Relaxed surfaces of VMg4O5 (R-3m)

Miller indices refer to the conventional cell with roughly a = 3.0 Å, c = 36.7 Å. A slab's termination, or an adsorbate's site, needn't be the most stable one. Unless it was free, the lattice is the bulk crystal's, which may come from another functional.

A (1 0 -1 10) slab (48 Mg, 60 O and 12 V atoms), relaxed in r2SCAN+U:
120
Lattice="5.9471 0 0 0 15.0091 0 0 0 25.2225" pbc="T T F"
O 0.019 2.848 7.338
O 2.992 2.848 7.338
V 1.528 4.443 7.309
V 4.501 4.443 7.309
O 0.02 6.036 7.256
O 2.993 6.036 7.256
Mg 1.487 7.502 7.332
Mg 4.461 7.502 7.332
O 2.969 8.99 7.303
O 5.943 8.99 7.303
O 0.001 11.957 7.323
O 2.975 11.957 7.323
O 0.004 14.918 7.332
O 2.978 14.918 7.332
Mg 1.496 1.395 7.375
Mg 4.469 1.395 7.375
Mg 1.486 10.475 7.357
Mg 4.459 10.475 7.357
Mg 1.489 13.44 7.372
Mg 4.463 13.44 7.372
Mg 2.971 2.884 9.432
Mg 5.944 2.884 9.432
O 1.458 4.358 9.434
O 4.431 4.358 9.434
V 2.92 5.939 9.417
V 5.893 5.939 9.417
O 1.46 7.515 9.401
O 4.434 7.515 9.401
Mg 2.97 8.983 9.423
Mg 5.944 8.983 9.423
O 1.489 10.468 9.444
O 4.462 10.468 9.444
Mg 0.001 11.954 9.445
Mg 2.975 11.954 9.445
O 1.49 1.397 9.463
O 4.463 1.397 9.463
O 1.488 13.437 9.46
O 4.462 13.437 9.46
Mg 0.003 14.923 9.453
Mg 2.976 14.923 9.453
O 2.971 2.897 11.548
O 5.945 2.897 11.548
O 0.025 8.999 11.516
O 2.999 8.999 11.516
Mg 1.49 10.466 11.547
Mg 4.463 10.466 11.547
Mg 1.487 1.404 11.557
Mg 4.46 1.404 11.557
Mg 1.488 4.379 11.556
Mg 4.462 4.379 11.556
O 0.024 5.842 11.58
O 2.998 5.842 11.58
V 1.54 7.422 11.551
V 4.514 7.422 11.551
O 2.972 11.951 11.557
O 5.946 11.951 11.557
Mg 1.487 13.437 11.561
Mg 4.461 13.437 11.561
O 0.001 14.923 11.563
O 2.975 14.923 11.563
O 1.463 10.488 13.643
O 4.436 10.488 13.643
O 1.486 1.407 13.659
O 4.459 1.407 13.659
Mg -0.001 2.893 13.661
Mg 2.973 2.893 13.661
O 1.488 4.379 13.666
O 4.461 4.379 13.666
Mg 2.971 5.864 13.676
Mg 5.944 5.864 13.676
O 1.461 7.33 13.707
O 4.435 7.33 13.707
V 2.92 8.908 13.671
V 5.894 8.908 13.671
Mg 2.972 11.951 13.667
Mg 5.945 11.951 13.667
O 1.489 13.432 13.674
O 4.463 13.432 13.674
Mg 0 14.926 13.666
Mg 2.974 14.926 13.666
Mg 1.484 1.407 15.769
Mg 4.458 1.407 15.769
O 2.972 2.893 15.763
O 5.946 2.893 15.763
Mg 1.486 4.376 15.777
Mg 4.459 4.376 15.777
O 2.972 5.861 15.779
O 5.945 5.861 15.779
Mg 1.49 7.347 15.8
Mg 4.464 7.347 15.8
O 0.027 8.814 15.822
O 3 8.814 15.822
V 1.54 10.391 15.806
V 4.514 10.391 15.806
O 0.029 11.971 15.789
O 3.003 11.971 15.789
Mg 1.489 13.445 15.791
Mg 4.463 13.445 15.791
O 2.97 14.933 15.76
O 5.944 14.933 15.76
Mg 2.964 14.935 17.848
Mg 5.938 14.935 17.848
O 1.482 1.412 17.89
O 4.456 1.412 17.89
Mg 2.971 2.889 17.851
Mg 5.945 2.889 17.851
O 1.486 4.373 17.899
O 4.459 4.373 17.899
Mg 0.001 5.855 17.866
Mg 2.975 5.855 17.866
O 1.491 7.339 17.92
O 4.464 7.339 17.92
Mg 0 8.827 17.89
Mg 2.973 8.827 17.89
V 2.932 11.887 17.913
V 5.906 11.887 17.913
O 1.468 13.482 17.885
O 4.441 13.482 17.885
O 1.467 10.293 17.967
O 4.441 10.293 17.967

A (10-17) slab (80 Mg, 100 O and 20 V atoms), relaxed in r2SCAN+U:
200
Lattice="5.9471 0 0 0 27.3779 0 0 0 26.5526" pbc="T T F"
O 1.444 5.81 7.265
O 4.417 5.81 7.265
V 2.909 6.927 7.516
V 5.883 6.927 7.516
O 1.477 8.478 7.684
O 4.45 8.478 7.684
Mg 0.01 9.945 7.995
Mg 2.983 9.945 7.995
Mg 1.481 23.698 7.979
Mg 4.454 23.698 7.979
O 1.498 11.362 8.183
O 4.471 11.362 8.183
O 2.969 25.058 8.19
O 5.943 25.058 8.19
Mg 0.006 12.828 8.473
Mg 2.979 12.828 8.473
Mg 1.484 26.522 8.474
Mg 4.458 26.522 8.474
O 2.97 0.559 8.653
O 5.944 0.559 8.653
O 1.491 14.258 8.667
O 4.464 14.258 8.667
Mg 1.481 2.011 8.904
Mg 4.455 2.011 8.904
Mg 0.003 15.718 8.939
Mg 2.977 15.718 8.939
O 2.964 3.448 9.093
O 5.938 3.448 9.093
Mg 1.475 4.878 9.132
Mg 4.449 4.878 9.132
O 1.489 17.154 9.125
O 4.462 17.154 9.125
Mg 2.973 18.612 9.376
Mg 5.946 18.612 9.376
O 0.032 6.479 9.505
O 3.005 6.479 9.505
O 1.481 20.025 9.587
O 4.454 20.025 9.587
V 2.954 21.585 9.652
V 5.927 21.585 9.652
V 1.551 8.015 9.795
V 4.524 8.015 9.795
O 0.033 9.573 10.013
O 3.007 9.573 10.013
O 1.473 23.206 9.977
O 4.447 23.206 9.977
Mg 1.495 11.024 10.29
Mg 4.468 11.024 10.29
Mg 0 24.671 10.289
Mg 2.974 24.671 10.289
O 0.003 12.466 10.532
O 2.976 12.466 10.532
O 1.487 26.134 10.52
O 4.46 26.134 10.52
Mg 2.971 0.236 10.754
Mg 5.944 0.236 10.754
Mg 1.49 13.939 10.771
Mg 4.464 13.939 10.771
O 1.482 1.69 10.972
O 4.456 1.69 10.972
O 0.003 15.379 11.007
O 2.977 15.379 11.007
Mg 2.969 3.184 11.152
Mg 5.942 3.184 11.152
Mg 1.489 16.852 11.224
Mg 4.463 16.852 11.224
O 1.484 4.659 11.364
O 4.458 4.659 11.364
O 0.003 18.301 11.455
O 2.976 18.301 11.455
Mg 2.97 6.09 11.59
Mg 5.944 6.09 11.59
Mg 1.493 19.786 11.632
Mg 4.467 19.786 11.632
O 0.025 21.249 11.838
O 2.999 21.249 11.838
O 1.458 7.562 11.875
O 4.432 7.562 11.875
V 2.919 9.125 12.115
V 5.893 9.125 12.115
V 1.535 22.797 12.091
V 4.508 22.797 12.091
O 1.462 10.689 12.339
O 4.436 10.689 12.339
O 0.024 24.367 12.338
O 2.997 24.367 12.338
Mg 0.001 12.145 12.616
Mg 2.975 12.145 12.616
Mg 1.487 25.815 12.607
Mg 4.461 25.815 12.607
O 2.969 27.275 12.827
O 5.942 27.275 12.827
O 1.492 13.592 12.855
O 4.465 13.592 12.855
Mg 1.483 1.383 13.037
Mg 4.456 1.383 13.037
Mg 0.004 15.064 13.093
Mg 2.978 15.064 13.093
O 2.97 2.861 13.243
O 5.943 2.861 13.243
O 1.49 16.519 13.31
O 4.464 16.519 13.31
Mg 1.483 4.316 13.46
Mg 4.456 4.316 13.46
Mg 0.004 17.997 13.516
Mg 2.978 17.997 13.516
O 2.968 5.788 13.697
O 5.942 5.788 13.697
O 1.492 19.483 13.725
O 4.465 19.483 13.725
Mg 1.486 7.235 13.937
Mg 4.459 7.235 13.937
Mg 0 20.943 13.945
Mg 2.973 20.943 13.945
O 0.024 8.691 14.214
O 2.998 8.691 14.214
O 1.463 22.391 14.214
O 4.437 22.391 14.214
V 1.541 10.255 14.438
V 4.515 10.255 14.438
V 2.926 23.961 14.462
V 5.899 23.961 14.462
O 0.028 11.819 14.677
O 3.002 11.819 14.677
O 1.461 25.509 14.715
O 4.435 25.509 14.715
Mg 2.967 26.972 14.92
Mg 5.94 26.972 14.92
Mg 1.49 13.29 14.962
Mg 4.464 13.29 14.962
O 1.484 1.079 15.098
O 4.458 1.079 15.098
O 0.002 14.721 15.189
O 2.976 14.721 15.189
Mg 2.971 2.528 15.328
Mg 5.944 2.528 15.328
Mg 1.492 16.196 15.4
Mg 4.465 16.196 15.4
O 1.483 4.001 15.546
O 4.457 4.001 15.546
O 0.005 17.69 15.581
O 2.978 17.69 15.581
Mg 2.97 5.441 15.782
Mg 5.943 5.441 15.782
Mg 1.49 19.145 15.799
Mg 4.463 19.145 15.799
O 1.484 6.914 16.021
O 4.458 6.914 16.021
O 0 20.624 16.033
O 2.973 20.624 16.033
Mg 2.966 8.356 16.263
Mg 5.939 8.356 16.263
Mg 1.486 22.087 16.263
Mg 4.46 22.087 16.263
O 1.454 9.807 16.54
O 4.427 9.807 16.54
O 0.013 23.552 16.575
O 2.987 23.552 16.575
V 2.909 11.365 16.758
V 5.883 11.365 16.758
V 1.506 25.173 16.9
V 4.48 25.173 16.9
O 1.455 12.902 17.048
O 4.428 12.901 17.048
O 0.006 26.733 16.966
O 2.98 26.733 16.966
Mg 1.488 0.768 17.176
Mg 4.461 0.768 17.176
O 2.972 2.226 17.427
O 5.945 2.226 17.427
Mg 0.012 14.503 17.42
Mg 2.985 14.502 17.42
O 1.496 15.932 17.46
O 4.469 15.932 17.46
Mg 1.484 3.663 17.614
Mg 4.457 3.663 17.614
Mg 0.006 17.369 17.649
Mg 2.979 17.369 17.649
O 2.97 5.122 17.886
O 5.943 5.122 17.886
O 1.49 18.821 17.9
O 4.464 18.821 17.9
Mg 1.481 6.552 18.079
Mg 4.454 6.552 18.079
Mg 0.002 20.236 18.078
Mg 2.976 20.236 18.078
O 2.963 8.018 18.37
O 5.936 8.018 18.37
O 1.491 21.7 18.362
O 4.465 21.7 18.362
Mg 1.477 9.435 18.558
Mg 4.451 9.435 18.558
Mg 0.006 23.06 18.574
Mg 2.98 23.06 18.574
O 0.01 10.902 18.869
O 2.984 10.902 18.869
V 1.551 12.453 19.037
V 4.525 12.453 19.037
O 0.043 13.57 19.288
O 3.017 13.57 19.288
